Relaxed structures: P42/mnm ZnF2(100) on F-43m BeTe(110)

3 cells of ZnF2(100) on 2 of BeTe(110), with [01-1] along [001]; the film is strained by +4.1% and −1.6% in the plane and −1.6% along its normal. The learned potential PET-MAD placed the film on the substrate, for up to three pairs of terminations. DFT then relaxed up to 6 Å on each side of the interface, with the rest of the substrate held and the rest of the film rigid, and the same atoms of each slab alone.

The interface (20 Be, 48 F, 20 Te and 24 Zn atoms), relaxed in r2SCAN+rVV10:
112
Lattice="0 5.6448 0 -7.983 0 0 0 0 51.2" pbc="T T F"
Te -7.978 1.301 6.764
Te -3.986 1.301 6.764
Be -5.982 2.413 7.405
Be -1.99 2.413 7.405
Be -7.981 0.013 8.845
Be -3.989 0.013 8.845
Te -5.985 4.237 8.928
Te -1.993 4.237 8.928
Te -7.981 1.399 10.892
Te -3.989 1.399 10.892
Be -5.985 2.812 10.918
Be -1.994 2.812 10.918
Be -3.991 0 12.889
Be 0 0 12.889
Te -5.987 4.234 12.889
Te -1.996 4.234 12.889
Te -3.991 1.411 14.884
Te 0 1.411 14.884
Be -5.987 2.822 14.884
Be -1.996 2.822 14.884
Be -3.991 0 16.88
Be 0 0 16.88
Te -5.987 4.234 16.88
Te -1.996 4.234 16.88
Te -3.991 1.411 18.876
Te 0 1.411 18.876
Be -5.987 2.822 18.876
Be -1.996 2.822 18.876
Be -0.031 5.636 20.844
Be -3.982 0 20.862
Te -5.995 4.25 20.876
Te -2.009 4.221 20.892
Te -3.988 1.42 22.838
Te -0.036 1.416 22.797
Be -6.002 2.715 22.776
Be -2.018 2.857 22.942
Be -7.92 0.05 24.805
Be -4.124 0.034 24.817
Te -6.008 4.099 24.773
Te -1.975 4.348 24.978
F -7.487 0.948 25.935
F -4.419 0.693 26.141
F -2.088 1.685 26.673
Zn -5.567 3.617 27.222
Zn -2.838 5.596 27.23
Zn -0.351 1.738 27.462
F -3.803 3.922 28.096
F -6.446 2.09 28.168
F -1.065 0.041 28.301
F -6.386 4.852 28.599
F -3.727 1.024 28.751
F -1.031 2.964 28.808
Zn -5.564 0.85 29.545
Zn -2.948 2.748 29.545
Zn -0.239 4.627 29.677
F -4.803 2.573 30.444
F -7.402 0.687 30.478
F -2.16 4.398 30.509
F -2.112 1.601 30.985
F -7.43 3.495 31.034
F -4.801 5.373 31.003
Zn -0.262 1.804 31.89
Zn -5.584 3.685 31.89
Zn -2.923 5.567 31.89
F -1.073 0.124 32.796
F -6.395 2.005 32.796
F -3.734 3.887 32.796
F -3.735 1.065 33.289
F -1.074 2.946 33.289
F -6.396 4.828 33.289
Zn -5.584 0.863 34.196
Zn -2.924 2.744 34.196
Zn -0.263 4.626 34.196
F -7.433 0.66 35.103
F -4.772 2.542 35.103
F -2.111 4.423 35.103
F -2.11 1.6 35.592
F -7.432 3.482 35.592
F -4.771 5.363 35.592
Zn -0.262 1.804 36.501
Zn -5.584 3.685 36.501
Zn -2.923 5.567 36.501
F -1.073 0.124 37.407
F -6.395 2.005 37.407
F -3.734 3.887 37.407
F -3.735 1.065 37.899
F -1.074 2.946 37.899
F -6.396 4.828 37.899
Zn -5.584 0.863 38.806
Zn -2.924 2.744 38.806
Zn -0.263 4.626 38.806
F -7.439 0.662 39.7
F -4.778 2.544 39.7
F -2.117 4.426 39.7
F -2.117 1.605 40.219
F -7.439 3.486 40.219
F -4.778 5.368 40.219
Zn -0.259 1.801 41.111
Zn -5.581 3.683 41.111
Zn -2.92 5.564 41.111
F -1.046 0.094 41.988
F -6.368 1.975 41.988
F -3.707 3.857 41.988
F -3.678 0.985 42.584
F -1.017 2.867 42.584
F -6.339 4.748 42.584
Zn -5.609 0.906 43.467
Zn -2.948 2.788 43.467
Zn -0.287 4.67 43.467
F -7.262 0.423 44.399
F -4.601 2.305 44.399
F -1.94 4.187 44.399

The strained slab of P42/mnm ZnF2(100) alone (48 F and 24 Zn atoms), relaxed in r2SCAN+rVV10:
72
Lattice="0 5.6448 0 -7.983 0 0 0 0 32" pbc="T T F"
F -1.96 1.368 6.959
F -7.282 3.25 6.959
F -4.621 5.131 6.958
Zn -0.316 1.862 7.895
Zn -5.637 3.744 7.894
Zn -2.977 5.626 7.894
F -1.03 0.036 8.764
F -6.352 1.919 8.765
F -3.691 3.8 8.764
F -3.728 1.033 9.374
F -1.068 2.915 9.374
F -6.389 4.795 9.374
Zn -5.607 0.867 10.247
Zn -2.946 2.749 10.247
Zn -0.285 4.631 10.247
F -7.467 0.673 11.134
F -4.806 2.554 11.134
F -2.145 4.437 11.134
F -2.142 1.612 11.653
F -7.464 3.494 11.653
F -4.803 5.375 11.653
Zn -0.286 1.809 12.544
Zn -5.608 3.691 12.544
Zn -2.947 5.572 12.544
F -1.097 0.129 13.45
F -6.419 2.011 13.45
F -3.758 3.892 13.45
F -3.759 1.07 13.943
F -1.098 2.951 13.943
F -6.42 4.833 13.943
Zn -5.609 0.868 14.85
Zn -2.948 2.75 14.85
Zn -0.287 4.631 14.85
F -7.457 0.665 15.757
F -4.796 2.547 15.757
F -2.135 4.428 15.757
F -2.134 1.605 16.246
F -7.456 3.487 16.246
F -4.795 5.369 16.246
Zn -0.286 1.809 17.155
Zn -5.608 3.691 17.155
Zn -2.947 5.572 17.155
F -1.097 0.129 18.061
F -6.419 2.011 18.061
F -3.758 3.892 18.061
F -3.759 1.07 18.553
F -1.098 2.951 18.553
F -6.42 4.833 18.553
Zn -5.609 0.868 19.46
Zn -2.948 2.75 19.46
Zn -0.287 4.631 19.46
F -7.463 0.668 20.354
F -4.802 2.55 20.354
F -2.141 4.431 20.354
F -2.141 1.61 20.873
F -7.463 3.491 20.873
F -4.802 5.373 20.873
Zn -0.283 1.807 21.765
Zn -5.605 3.688 21.765
Zn -2.944 5.57 21.765
F -1.07 0.099 22.642
F -6.392 1.981 22.642
F -3.732 3.862 22.642
F -3.702 0.991 23.238
F -1.041 2.872 23.238
F -6.363 4.754 23.238
Zn -5.633 0.912 24.121
Zn -2.972 2.793 24.121
Zn -0.311 4.675 24.121
F -7.286 0.429 25.053
F -4.625 2.311 25.053
F -1.964 4.192 25.053
